Relaxed structures from a DFT study of a Ge dangling bond (backed by two Ge and one O) near the interface of Al2O3 on Ge(001)

They can include metastable forms and reference structures, such as a clean host or a free molecule. Learned potentials proposed many of the starting structures, and made any amorphous part.

A reaction's end (Al52Ge96H5O91, net moment 1 μB), relaxed in r2SCAN:
244
Lattice="11.3521 0 0 0 11.3521 0 0.9681 0.4424 29.8057" pbc="T T T"
O 8.506 8.741 0.101
Ge 2.106 1.927 0.548
Ge 4.397 4.216 0.485
Ge 5.006 10.337 0.575
Ge 7.459 1.361 0.693
Ge 10.653 4.837 0.743
Ge 1.099 6.543 0.799
Ge 7.5 7.39 0.824
Ge 9.876 9.677 0.884
Ge 3.353 0.248 1.943
Ge 5.969 2.9 1.916
Ge 0.365 3.017 1.957
Ge 3.089 5.728 1.962
Ge 8.887 5.802 2.094
Ge 0.24 8.449 2.093
Ge 5.925 8.669 2.129
Ge 8.796 0.046 2.198
Ge 1.743 10.096 3.26
Ge 10.304 1.548 3.397
Ge 7.351 4.376 3.365
Ge 4.465 7.189 3.404
Ge 4.638 1.571 3.516
Ge 1.78 4.314 3.499
Ge 10.194 7.199 3.635
Ge 7.39 9.999 3.6
Ge 0.358 0.118 4.805
Ge 8.812 2.958 4.792
Ge 5.952 5.8 4.816
Ge 3.087 8.663 4.794
Ge 5.991 0.119 4.933
Ge 3.178 2.938 4.928
Ge 0.328 5.739 4.9
Ge 8.81 8.623 5.015
Ge 1.742 1.508 6.3
Ge 7.433 1.55 6.294
Ge 10.225 4.345 6.271
Ge 4.577 4.395 6.298
Ge 1.708 7.23 6.274
Ge 7.355 7.178 6.321
Ge 4.529 10.037 6.263
Ge 10.275 10.089 6.295
Ge 8.85 0.141 7.714
Ge 0.29 2.938 7.687
Ge 5.995 2.967 7.701
Ge 3.145 5.817 7.689
Ge 8.818 5.767 7.695
Ge 0.296 8.633 7.707
Ge 5.946 8.637 7.696
Ge 3.151 11.444 7.709
Ge 4.572 1.53 9.119
Ge 10.249 1.551 9.142
Ge 1.712 4.381 9.1
Ge 7.421 4.363 9.12
Ge 4.545 7.23 9.115
Ge 10.215 7.206 9.127
Ge 1.718 10.046 9.107
Ge 7.392 10.059 9.105
Ge 3.101 2.924 10.519
Ge 5.998 5.813 10.476
Ge 11.658 5.799 10.549
Ge 3.111 8.632 10.515
Ge 8.79 8.634 10.54
Ge 11.683 11.48 10.514
Ge 8.817 2.953 10.552
Ge 6.016 11.499 10.555
Ge 4.567 4.384 11.825
Ge 4.519 10.069 11.886
Ge 10.232 10.103 11.891
Ge 1.696 1.513 12.013
Ge 7.443 1.552 12.025
Ge 10.26 4.338 11.961
Ge 7.356 7.204 11.965
Ge 1.704 7.261 11.979
Ge 5.937 3.032 13.312
Ge 3.181 5.771 13.257
Ge 8.836 5.775 13.331
Ge 5.876 8.661 13.312
Ge 11.626 8.757 13.356
Ge 3.148 11.424 13.4
Ge 8.958 11.506 13.422
Ge 11.562 2.857 13.462
Ge 1.809 4.308 14.639
Ge 7.36 10.086 14.608
Ge 4.656 1.485 14.733
Ge 10.198 7.301 14.695
Ge 7.448 4.326 14.772
Ge 4.472 7.207 14.758
Ge 1.639 10.152 14.916
Ge 10.126 1.628 15.149
Ge 11.773 5.875 15.834
Ge 6.457 0.49 15.985
Ge 6.258 6.059 15.986
Ge 8.56 8.576 16.034
Ge 3.111 2.788 16.1
Ge 2.775 8.365 16.154
Ge 7.923 2.481 16.363
Ge 0.566 0.442 16.56
O 7.462 7.24 16.672
O 1.5 7.057 16.827
H 11.05 5.179 16.999
O 1.772 1.905 17.081
O 6.361 3.137 17.364
O 9.094 9.509 17.382
H 5.964 11.532 17.388
O 3.581 9.151 17.456
O 3.575 3.553 17.641
O 5.768 5.851 17.713
O 8.696 2.334 18.041
O 11.702 11.003 18.076
O 6.471 9.162 18.185
Al 5.238 4.227 18.392
Al 6.586 7.355 18.536
Al 1.841 3.144 18.566
Al 0.992 6.765 18.589
Al 4.779 9.198 18.682
O 1.676 5.089 18.811
Al 7.035 2.413 18.966
O 11.408 3.06 18.961
Al 8.327 9.381 18.986
O 5.756 1.289 19.227
O 1.264 8.337 19.183
O 10.746 6.216 19.319
O 8.126 7.583 19.383
Al 11.688 9.789 19.379
Al 9.862 2.226 19.511
O 5.04 7.688 19.555
O 6.598 3.956 19.718
O 4.355 4.775 19.823
O 10.05 9.175 19.832
O 4.444 10.409 19.926
Al 11.199 4.584 20.015
O 7.678 10.665 20.049
O 2.487 3.007 20.219
Al 5.998 11.316 20.245
O 8.099 1.888 20.325
Al 2.7 4.921 20.334
Al 9.778 7.443 20.315
O 10.257 0.697 20.52
O 9.758 3.746 20.65
O 1.353 10.711 20.683
Al 5.615 4.427 21.131
O 2.944 6.574 21.074
Al 3.088 10.49 21.091
Al 4.512 7.502 21.246
Al 8.554 0.317 21.326
O 1.047 4.965 21.282
Al 11.607 0.454 21.63
Al 8.395 3.131 21.574
O 5.647 6.136 21.673
O 11.163 7.385 21.712
O 8.769 6.979 21.798
Al 2.721 2.392 21.872
Al 1.388 6.615 21.924
O 3.432 0.655 22.044
O 3.494 8.988 21.983
O 6.22 11.527 22.023
O 4.561 3.294 22.063
O 6.225 8.529 22.084
O 0.945 1.914 22.297
O 7.256 4.228 22.306
Al 7.063 6.999 22.253
O 8.824 1.684 22.54
O 8.477 10.349 22.655
Al 10.026 7.107 23.042
Al 4.878 0.615 23.131
Al 6.728 9.89 23.087
O 11.232 10.881 23.115
O 2.564 3.253 23.495
O 1.72 6.713 23.586
Al 3.818 9.054 23.738
Al 4.295 3.453 23.821
O 7.386 6.464 23.924
O 5.071 10.364 23.886
Al 0.869 2.712 24.019
Al 9.725 10.251 23.952
Al 7.108 4.611 24.061
Al 8.859 1.858 24.246
O 10.387 5.801 24.224
O 9.972 8.456 24.164
O 4.822 1.85 24.375
O 10.282 2.921 24.412
O 4.431 7.603 24.372
O 7.383 2.797 24.537
O 5.302 4.803 24.467
Al 1 10.893 24.515
O 2.523 9.977 24.598
Al 12.132 5.935 24.727
O 7.126 9.139 24.81
O 1.247 1.221 24.99
O 9.019 11.596 24.967
O 0.866 4.248 25.187
Al 7.621 7.484 25.349
Al 9.932 4.423 25.388
Al 4.898 6.337 25.41
O 8.156 4.748 25.646
O 11.175 10.065 25.564
Al 10.694 8.25 25.931
O 6.563 0.424 26.113
Al 5.103 1.511 26.215
O 12.013 6.983 26.152
Al 6.386 10.019 26.216
O 3.608 0.555 26.316
Al 7.28 3.29 26.281
Al 3.197 10.138 26.313
O 9.015 7.644 26.397
O 6.326 6.895 26.456
Al 2.041 1.42 26.652
O 2.754 3.052 26.653
O 5.601 3.169 26.729
O 3.779 5.861 26.696
Al 8.364 11.698 26.685
O 8.44 2.17 26.94
O 2.786 8.488 26.921
Al 0.911 3.844 26.966
O 4.861 9.683 26.965
O 10.434 4.071 27.055
O 1.635 10.967 27.209
Al 2.166 6.816 27.269
O 7.872 9.984 27.299
O 11.89 2.159 27.422
Al 11.214 10.572 27.418
Al 3.541 4.292 27.562
O 10.665 8.911 27.645
O 9.941 11.753 27.557
Al 10.101 2.284 27.748
O 1.819 5.07 27.867
Al 8.934 8.68 27.921
O 5.111 1.184 28.249
Al 6.383 6.828 28.265
H 4.788 11.623 28.348
Al 3.912 8.665 28.376
H 6.012 1.197 28.638
O 6.239 5.202 28.892
O 7.988 7.463 28.897
O 2.531 7.399 28.966
O 5.246 7.817 29.046
Al 2.08 11.063 28.972
O 2.422 1.397 29.079
H 11.018 4.991 29.187
O 3.387 10.052 29.332
O 11.738 10.736 29.296
O 9.569 2.549 29.43
O 3.973 3.749 29.371
O 7.243 0.627 29.761

A reaction's end (Al52Ge96H5O91, net moment 1 μB), relaxed in r2SCAN:
244
Lattice="11.3521 0 0 0 11.3521 0 0.9681 0.4424 29.8057" pbc="T T T"
Ge 4.892 11.082 0.037
O 8.534 8.725 0.089
Ge 2.437 1.859 0.333
Ge 4.386 4.334 0.487
Ge 7.545 1.448 0.688
Ge 10.639 4.811 0.775
Ge 1.079 6.535 0.821
Ge 7.421 7.472 0.84
Ge 9.864 9.714 0.884
Ge 0.46 2.941 1.878
Ge 5.95 2.929 1.878
Ge 3.376 0.127 1.997
Ge 3.09 5.789 2.009
Ge 5.74 8.838 1.979
Ge 8.847 5.817 2.104
Ge 0.213 8.446 2.082
Ge 8.796 0.08 2.225
Ge 1.753 10.004 3.294
Ge 10.37 1.545 3.376
Ge 7.351 4.354 3.367
Ge 4.546 7.226 3.39
Ge 4.667 1.547 3.49
Ge 1.789 4.28 3.462
Ge 7.339 9.964 3.522
Ge 10.185 7.185 3.629
Ge 0.389 0.102 4.804
Ge 8.847 2.939 4.779
Ge 5.972 5.785 4.823
Ge 3.127 8.608 4.826
Ge 6.028 0.104 4.924
Ge 3.193 2.917 4.902
Ge 0.343 5.718 4.879
Ge 8.791 8.626 4.98
Ge 1.768 1.496 6.294
Ge 7.457 1.542 6.283
Ge 10.238 4.338 6.259
Ge 4.588 4.375 6.285
Ge 1.715 7.196 6.276
Ge 7.368 7.175 6.313
Ge 4.545 10.039 6.258
Ge 10.276 10.07 6.27
Ge 8.867 0.127 7.706
Ge 0.304 2.928 7.678
Ge 6.012 2.954 7.693
Ge 3.154 5.788 7.689
Ge 8.834 5.762 7.69
Ge 0.299 8.617 7.693
Ge 5.957 8.631 7.693
Ge 3.169 11.436 7.713
Ge 4.591 1.522 9.118
Ge 10.262 1.541 9.132
Ge 1.722 4.363 9.102
Ge 7.432 4.356 9.11
Ge 4.553 7.216 9.104
Ge 10.229 7.195 9.126
Ge 1.723 10.032 9.093
Ge 7.407 10.048 9.1
Ge 3.114 2.91 10.521
Ge 8.828 2.943 10.544
Ge 6.008 5.804 10.47
Ge 11.669 5.787 10.549
Ge 3.118 8.619 10.505
Ge 8.802 8.623 10.539
Ge 0.343 11.469 10.507
Ge 6.031 11.487 10.553
Ge 4.578 4.376 11.822
Ge 4.526 10.057 11.877
Ge 10.244 10.095 11.886
Ge 1.705 1.5 12.01
Ge 7.454 1.544 12.021
Ge 10.269 4.326 11.957
Ge 7.363 7.194 11.96
Ge 1.714 7.252 11.975
Ge 5.947 3.025 13.31
Ge 3.191 5.761 13.254
Ge 8.842 5.763 13.326
Ge 5.882 8.652 13.307
Ge 11.636 8.749 13.353
Ge 3.157 11.413 13.397
Ge 8.968 11.496 13.418
Ge 11.57 2.846 13.461
Ge 1.815 4.301 14.636
Ge 7.366 10.08 14.601
Ge 4.661 1.479 14.73
Ge 10.202 7.292 14.685
Ge 7.457 4.318 14.774
Ge 4.479 7.198 14.754
Ge 1.646 10.146 14.916
Ge 10.132 1.617 15.148
Ge 11.774 5.866 15.827
Ge 6.465 0.485 15.98
Ge 6.265 6.053 15.985
Ge 8.566 8.567 16.025
Ge 3.115 2.783 16.101
Ge 2.777 8.353 16.148
Ge 7.935 2.474 16.367
Ge 0.57 0.436 16.563
O 7.469 7.234 16.672
O 1.493 7.055 16.821
H 11.05 5.172 16.994
O 1.77 1.907 17.086
O 6.373 3.145 17.369
O 9.104 9.498 17.374
H 5.963 11.509 17.373
O 3.576 9.123 17.464
O 3.581 3.55 17.641
O 5.771 5.851 17.714
O 8.701 2.33 18.051
O 11.705 11.001 18.083
O 6.471 9.155 18.185
Al 5.241 4.226 18.388
Al 6.595 7.349 18.535
Al 1.835 3.148 18.563
Al 0.986 6.76 18.581
Al 4.778 9.177 18.681
O 1.681 5.09 18.799
Al 7.041 2.418 18.969
O 11.403 3.061 18.975
Al 8.342 9.373 18.978
O 5.764 1.288 19.21
O 1.263 8.327 19.19
O 10.743 6.21 19.32
O 8.133 7.578 19.381
Al 11.689 9.781 19.38
Al 9.859 2.222 19.529
O 5.056 7.68 19.571
O 6.604 3.958 19.729
O 4.358 4.778 19.819
O 10.053 9.168 19.83
O 4.447 10.398 19.916
Al 11.189 4.581 20.025
O 7.696 10.66 20.032
O 2.484 3.013 20.216
Al 6.012 11.299 20.201
O 8.097 1.89 20.336
Al 2.701 4.93 20.323
Al 9.775 7.437 20.315
O 10.25 0.701 20.549
O 9.753 3.745 20.674
O 1.347 10.704 20.69
Al 5.61 4.43 21.129
O 2.947 6.582 21.069
Al 3.085 10.484 21.078
Al 8.528 0.319 21.34
O 1.05 4.971 21.273
Al 4.516 7.505 21.261
Al 11.608 0.45 21.645
Al 8.387 3.127 21.594
O 5.636 6.126 21.7
O 11.156 7.386 21.709
O 8.76 6.975 21.805
Al 2.705 2.4 21.865
Al 1.387 6.622 21.911
O 3.437 0.664 22.004
O 3.501 9.001 21.998
O 6.259 11.535 21.974
O 4.552 3.309 22.061
O 6.233 8.516 22.098
O 0.95 1.909 22.315
O 7.238 4.204 22.346
Al 7.059 6.98 22.275
O 8.79 1.679 22.567
O 8.489 10.347 22.667
Al 4.901 0.616 23.039
Al 10.022 7.115 23.04
Al 6.752 9.871 23.099
O 11.262 10.909 23.153
O 2.557 3.266 23.491
O 1.719 6.705 23.571
Al 4.272 3.476 23.806
Al 3.839 9.086 23.756
O 7.373 6.432 23.943
O 5.105 10.395 23.853
Al 0.878 2.707 24.044
Al 9.751 10.263 23.962
Al 7.084 4.584 24.103
O 10.364 5.799 24.213
O 9.979 8.468 24.161
O 4.822 1.843 24.3
Al 8.848 1.837 24.278
O 10.268 2.907 24.418
O 4.422 7.612 24.373
O 7.347 2.751 24.593
O 5.28 4.765 24.564
O 2.578 10.045 24.633
Al 1.035 10.943 24.564
Al 12.115 5.942 24.707
O 7.13 9.106 24.815
O 9.018 11.574 24.993
O 1.319 1.263 25.054
O 0.848 4.257 25.169
Al 9.914 4.419 25.373
Al 4.87 6.364 25.443
Al 7.633 7.456 25.362
O 11.198 10.08 25.572
O 8.131 4.717 25.668
Al 10.689 8.276 25.917
Al 5.188 1.433 26.009
O 11.997 7.028 26.097
O 6.583 11.704 26.163
Al 7.322 3.234 26.34
Al 6.421 9.949 26.253
O 9.032 7.63 26.402
Al 3.224 10.184 26.361
O 3.715 0.611 26.461
O 6.324 6.887 26.461
O 2.751 3.164 26.711
O 3.711 5.957 26.718
Al 8.401 11.662 26.739
Al 2.117 1.49 26.79
O 8.506 2.134 26.938
O 5.714 2.862 26.914
Al 12.203 3.879 26.946
O 4.861 9.594 26.909
O 10.401 4.081 27.034
O 2.702 8.574 26.986
O 1.669 11.008 27.21
Al 2.075 6.92 27.265
O 7.915 9.944 27.309
O 11.905 2.203 27.448
Al 11.257 10.566 27.431
O 10.703 8.902 27.641
O 9.988 11.741 27.58
Al 3.321 4.49 27.653
Al 10.134 2.28 27.767
O 1.657 5.186 27.828
Al 8.98 8.654 27.951
Al 6.397 6.84 28.269
H 5.444 2.261 28.395
Al 3.873 8.646 28.428
H 5.67 10.51 28.754
O 2.496 1.406 28.946
O 6.28 5.208 28.883
O 7.993 7.466 28.903
O 2.54 7.359 28.983
O 5.239 7.806 29.041
Al 2.106 11.064 28.982
H 11.006 5.031 29.208
O 5.172 1.833 29.28
O 11.763 10.752 29.301
O 9.677 2.628 29.445
O 3.861 4.002 29.354
O 3.344 10.01 29.407
O 7.568 0.632 29.633

A reaction's end (Al52Ge96H5O91, net moment 1 μB), relaxed in r2SCAN:
244
Lattice="11.3521 0 0 0 11.3521 0 0.9681 0.4424 29.8057" pbc="T T T"
O 8.458 8.773 0.079
O 2.04 9.464 0.059
Ge 1.999 2.3 0.418
Ge 4.389 4.294 0.407
Ge 4.822 10.531 0.558
Ge 7.357 1.352 0.696
Ge 10.462 4.79 0.789
Ge 7.386 7.46 0.778
Ge 0.941 6.43 0.901
Ge 9.825 9.705 0.888
H 3.255 2.162 1.317
Ge 5.852 2.873 1.897
Ge 0.208 2.998 1.986
Ge 3.018 5.679 1.976
Ge 5.756 8.726 2.037
Ge 8.707 5.806 2.093
Ge 0.127 8.389 2.105
Ge 3.112 11.378 2.118
Ge 8.68 11.364 2.208
Ge 10.218 1.459 3.416
Ge 7.243 4.314 3.369
Ge 4.4 7.17 3.388
Ge 1.628 9.882 3.407
Ge 4.54 1.472 3.499
Ge 1.711 4.25 3.504
Ge 10.069 7.152 3.639
Ge 7.266 9.949 3.581
Ge 8.745 2.912 4.793
Ge 5.876 5.763 4.813
Ge 0.284 11.393 4.843
Ge 5.92 0.073 4.95
Ge 3.107 2.859 4.924
Ge 0.241 5.694 4.892
Ge 3.036 8.531 4.895
Ge 8.692 8.579 5.011
Ge 1.674 1.452 6.316
Ge 7.369 1.507 6.302
Ge 4.499 4.345 6.285
Ge 10.156 4.296 6.274
Ge 1.629 7.13 6.328
Ge 7.273 7.131 6.337
Ge 4.466 9.989 6.289
Ge 10.177 10.029 6.305
Ge 5.935 2.935 7.698
Ge 11.583 2.897 7.695
Ge 3.083 5.736 7.722
Ge 8.761 5.73 7.7
Ge 5.888 8.597 7.721
Ge 11.577 8.587 7.716
Ge 3.093 11.403 7.729
Ge 8.786 11.452 7.73
Ge 4.525 1.496 9.126
Ge 10.199 1.508 9.149
Ge 1.657 4.321 9.13
Ge 7.367 4.326 9.123
Ge 4.487 7.182 9.124
Ge 10.163 7.162 9.142
Ge 1.66 10.003 9.114
Ge 7.341 10.021 9.124
Ge 3.063 2.882 10.539
Ge 5.959 5.785 10.485
Ge 3.068 8.599 10.519
Ge 11.647 11.451 10.525
Ge 8.778 2.923 10.553
Ge 11.622 5.768 10.564
Ge 8.754 8.604 10.552
Ge 5.977 11.474 10.566
Ge 4.531 4.355 11.831
Ge 4.482 10.041 11.889
Ge 10.207 10.069 11.901
Ge 1.666 1.48 12.031
Ge 7.415 1.528 12.033
Ge 10.225 4.307 11.965
Ge 1.677 7.233 11.992
Ge 7.322 7.181 11.971
Ge 5.92 3.023 13.314
Ge 3.167 5.754 13.27
Ge 8.815 5.759 13.326
Ge 5.854 8.646 13.316
Ge 11.618 8.74 13.368
Ge 3.131 11.406 13.414
Ge 8.94 11.481 13.423
Ge 11.547 2.845 13.471
Ge 7.344 10.07 14.612
Ge 4.654 1.473 14.734
Ge 1.795 4.298 14.655
Ge 10.19 7.275 14.686
Ge 7.428 4.327 14.77
Ge 4.471 7.187 14.768
Ge 1.636 10.14 14.935
Ge 10.131 1.6 15.147
Ge 11.762 5.867 15.855
Ge 6.468 0.493 15.984
Ge 6.272 6.072 16.016
Ge 8.567 8.557 16.017
Ge 3.125 2.789 16.102
Ge 2.789 8.358 16.16
Ge 7.962 2.487 16.334
Ge 0.594 0.452 16.579
O 7.502 7.224 16.68
O 1.49 7.07 16.824
H 11.048 5.178 17.028
O 1.803 1.911 17.097
O 6.416 3.212 17.339
O 9.136 9.492 17.349
H 5.947 11.504 17.364
O 3.613 9.11 17.467
O 3.603 3.571 17.637
O 5.769 5.893 17.741
O 8.762 2.398 18.004
O 11.747 11.023 18.1
O 6.48 9.144 18.202
Al 5.271 4.252 18.393
Al 1.904 3.186 18.578
Al 1.045 6.806 18.6
Al 6.598 7.363 18.62
Al 4.785 9.166 18.722
O 1.742 5.141 18.83
Al 7.111 2.487 18.928
O 11.472 3.117 18.95
Al 8.403 9.377 18.961
O 5.83 1.352 19.129
O 1.349 8.369 19.195
O 10.807 6.257 19.328
O 8.176 7.596 19.408
Al 11.765 9.812 19.405
Al 9.932 2.281 19.492
O 6.656 4.008 19.707
O 5.07 7.701 19.651
O 4.401 4.783 19.838
O 10.119 9.186 19.817
O 4.497 10.446 19.91
O 7.771 10.721 19.933
Al 11.275 4.632 20.022
Al 6.077 11.345 20.092
O 2.527 3.051 20.237
O 8.18 1.963 20.282
Al 9.849 7.469 20.332
Al 2.758 4.987 20.359
O 10.327 0.759 20.513
O 9.836 3.797 20.652
O 1.422 10.731 20.72
Al 5.676 4.454 21.126
O 3.031 6.615 21.148
Al 3.175 10.508 21.142
Al 8.571 0.395 21.259
O 1.111 5.016 21.296
Al 4.592 7.572 21.411
Al 11.661 0.484 21.64
Al 8.473 3.178 21.562
O 5.722 6.138 21.699
O 11.253 7.435 21.727
O 8.87 6.993 21.825
O 6.421 11.672 21.832
Al 2.767 2.418 21.872
O 3.543 0.723 21.993
Al 1.47 6.653 21.97
O 6.361 8.527 21.986
O 4.653 3.288 22.063
O 3.637 9.097 22.114
Al 7.155 6.982 22.242
O 1.02 1.922 22.341
O 7.324 4.243 22.312
O 8.873 1.726 22.521
O 8.608 10.391 22.534
Al 5.073 0.75 22.939
Al 6.895 9.911 22.903
Al 10.131 7.15 23.063
O 11.307 10.946 23.155
O 2.615 3.313 23.491
O 1.758 6.703 23.636
O 5.358 10.517 23.689
Al 4.339 3.498 23.799
O 7.451 6.444 23.92
Al 9.777 10.288 23.889
Al 4.093 9.204 23.955
Al 0.94 2.737 24.054
Al 7.157 4.611 24.069
O 4.549 7.533 24.08
Al 8.902 1.872 24.232
O 10.105 8.527 24.16
O 4.849 1.861 24.3
O 10.421 5.854 24.285
O 10.327 2.925 24.419
O 7.41 2.789 24.537
O 5.351 4.797 24.511
Al 1.087 10.958 24.55
O 7.347 9.129 24.606
O 2.624 10.085 24.657
Al 0.814 5.979 24.792
O 9.037 11.588 24.935
O 1.34 1.28 25.088
O 0.867 4.275 25.212
Al 4.931 6.416 25.316
Al 7.696 7.489 25.315
Al 9.968 4.425 25.392
O 11.307 10.129 25.634
O 8.187 4.737 25.66
Al 6.456 10.066 25.828
Al 10.758 8.353 25.937
O 4.846 9.516 25.919
Al 5.175 1.517 26.039
O 6.595 0.449 26.092
O 12.103 7.13 26.156
Al 7.318 3.271 26.296
O 6.343 6.964 26.401
O 9.079 7.685 26.371
Al 3.29 10.202 26.367
O 3.757 0.617 26.541
O 3.756 6.01 26.607
O 2.749 3.128 26.658
Al 8.385 11.71 26.669
Al 2.136 1.464 26.783
O 5.668 3.03 26.788
O 8.502 2.165 26.907
Al 0.907 3.858 26.985
O 10.446 4.044 27.066
O 2.89 8.676 27.232
O 7.806 9.98 27.193
Al 2.183 6.95 27.301
O 1.725 11.044 27.351
Al 3.449 4.471 27.475
Al 11.284 10.629 27.465
O 9.959 11.758 27.547
O 11.961 2.194 27.594
O 10.666 8.982 27.672
Al 10.119 2.277 27.788
O 1.772 5.179 27.784
Al 8.923 8.727 27.874
Al 6.312 6.884 28.212
H 6.13 10.227 28.273
O 5.286 10.367 28.745
O 7.889 7.58 28.839
O 6.327 5.258 28.87
Al 3.678 8.646 28.854
O 2.765 1.398 29.135
O 2.373 7.342 29.077
O 5.087 7.698 29.074
Al 2.085 11.142 29.142
O 3.912 4.021 29.187
H 10.966 4.941 29.181
O 9.498 2.515 29.445
O 11.696 10.903 29.365
O 7.131 0.645 29.752
